Relaxed surfaces of MgCd4S5 (I-4m2)

Miller indices refer to the conventional cell with roughly a = 4.1 Å, c = 28.9 Å. A slab's termination, or an adsorbate's site, needn't be the most stable one. Unless it was free, the lattice is the bulk crystal's, which may come from another functional.

A (1 1 10) slab (20 Cd, 5 Mg and 25 S atoms), relaxed in r2SCAN+rVV10:
50
Lattice="5.8146 0 0 0 20.5256 0 0 0 22.7579" pbc="T T F"
S 4.419 1.954 7.134
S 4.346 6.129 7.072
S 4.342 10.274 7.06
S 4.332 14.409 7.102
S 4.298 18.542 7.287
Cd 5.527 4.069 7.681
Cd 5.517 8.205 7.663
Cd 5.515 12.339 7.683
Cd 5.506 16.465 7.745
Mg 5.575 20.49 7.697
Cd 3.036 1.985 9.232
Cd 3.044 6.139 9.228
Cd 3.028 10.278 9.207
S 1.583 4.066 9.327
S 1.566 8.205 9.308
S 1.558 12.349 9.334
Cd 3.029 14.423 9.257
Mg 2.984 18.465 9.316
S 1.547 20.447 9.3
S 1.54 16.482 9.417
S 4.422 18.376 11.338
S 4.424 2.01 11.397
Cd 0.105 4.069 11.382
S 4.444 6.145 11.379
Cd 0.105 8.22 11.376
S 4.424 10.28 11.361
Cd 0.076 12.354 11.389
S 4.422 14.439 11.42
Mg 0.085 16.408 11.379
Cd 0.076 20.461 11.369
S 1.54 16.333 13.341
S 1.583 8.224 13.431
Mg 2.984 14.351 13.442
S 1.558 20.466 13.424
S 1.566 4.085 13.45
Cd 3.044 6.15 13.53
Cd 3.036 10.305 13.526
S 1.547 12.368 13.457
Cd 3.029 18.392 13.501
Cd 3.028 2.011 13.55
Cd 5.506 16.35 15.013
Cd 5.517 4.085 15.095
Cd 5.527 8.22 15.076
Mg 5.575 12.325 15.061
Cd 5.515 20.477 15.074
S 4.298 14.273 15.471
S 4.419 10.336 15.624
S 4.342 2.015 15.698
S 4.346 6.16 15.686
S 4.332 18.406 15.656

A (100) slab (20 Cd, 5 Mg and 25 S atoms), relaxed in r2SCAN+rVV10:
50
Lattice="4.1116 0 0 0 28.982 0 0 0 22.6031" pbc="T T F"
S 2.056 1.286 7.03
S 2.056 7.245 7.013
S 2.056 18.818 7.011
S 2.056 24.766 7.026
S 2.056 13.163 7.152
Mg 0 0.219 7.529
Cd 0 6.044 7.609
Cd 0 17.622 7.621
Cd 0 23.563 7.623
Cd 0 11.937 7.667
Cd 2.056 2.665 9.131
Cd 2.056 20.171 9.13
S 0 4.158 9.226
Cd 2.056 8.546 9.168
Mg 2.056 14.42 9.221
S 0 21.663 9.226
Cd 2.056 26.066 9.189
S 0 10.037 9.27
S 0 15.764 9.273
S 0 27.554 9.284
S 2.056 1.288 11.302
Cd 0 5.611 11.302
S 2.056 7.116 11.302
Cd 0 11.552 11.302
S 2.056 13.075 11.302
Cd 0 17.289 11.302
S 2.056 18.788 11.302
Cd 0 23.115 11.302
S 2.056 24.612 11.302
Mg 0 28.925 11.302
S 0 10.037 13.333
S 0 15.764 13.33
S 0 27.554 13.319
S 0 4.158 13.377
Cd 2.056 8.546 13.435
Mg 2.056 14.42 13.382
S 0 21.663 13.377
Cd 2.056 26.066 13.414
Cd 2.056 2.665 13.472
Cd 2.056 20.171 13.473
Cd 0 11.937 14.936
Cd 0 6.044 14.994
Cd 0 17.622 14.982
Cd 0 23.563 14.98
Mg 0 0.219 15.074
S 2.056 13.163 15.451
S 2.056 1.286 15.573
S 2.056 7.245 15.59
S 2.056 18.818 15.592
S 2.056 24.766 15.577

A (101) slab (12 Cd, 3 Mg and 15 S atoms), relaxed in r2SCAN+rVV10 with the first 10 atoms held:
30
Lattice="4.1116 0 0 -2.0558 14.6361 0 0 0 25.9692" pbc="T T F"
Cd 0 5.133 11.261
S 2.056 6.596 11.468
Cd 0 10.984 12.091
S 2.056 12.452 12.299
Cd 2.056 1.92 12.881
S 0 3.383 13.089
Cd 2.056 7.77 13.711
S 0 9.232 13.919
Mg 2.056 13.481 14.521
S 2.056 0.163 14.708
S 2.056 7.425 7.219
Cd 0 6.208 7.64
S 2.056 13.133 8.133
Cd 0 11.848 8.479
S 0 4.008 8.85
Cd 2.056 2.705 9.299
Cd 2.056 8.335 9.615
S 0 9.777 9.836
Mg 2.056 13.99 10.408
S 2.056 0.688 10.61
S 2.056 5.935 15.427
Cd 0 4.405 15.519
Cd 0 10.332 16.29
S 2.056 11.796 16.275
Cd 2.056 1.412 17.13
S 0 2.815 17.338
Cd 2.056 7.525 17.343
S 0 8.625 18.12
Mg 2.056 13.267 18.214
S 0 14.184 18.85

A (001) slab (8 Cd, 2 Mg and 10 S atoms), relaxed in r2SCAN+rVV10 with the first 10 atoms held:
20
Lattice="5.8146 0 0 0 5.8146 0 0 0 28.871" pbc="T T F"
S 4.361 1.454 11.621
S 1.454 4.361 11.621
Cd 0 0 13.099
Cd 2.907 2.907 13.099
S 1.454 1.454 14.582
S 4.361 4.361 14.582
Mg 2.907 0 15.913
Mg 0 2.907 15.913
S 4.361 1.454 17.244
S 1.454 4.361 17.244
Cd 0 0 8.368
S 1.64 1.64 8.609
S 4.174 4.175 8.609
Cd 2.907 0 10.128
Cd 0 2.907 10.127
Cd 0 0 18.746
Cd 2.907 2.907 18.746
S 1.639 1.268 20.266
S 4.175 4.547 20.266
Cd 0 2.907 20.516
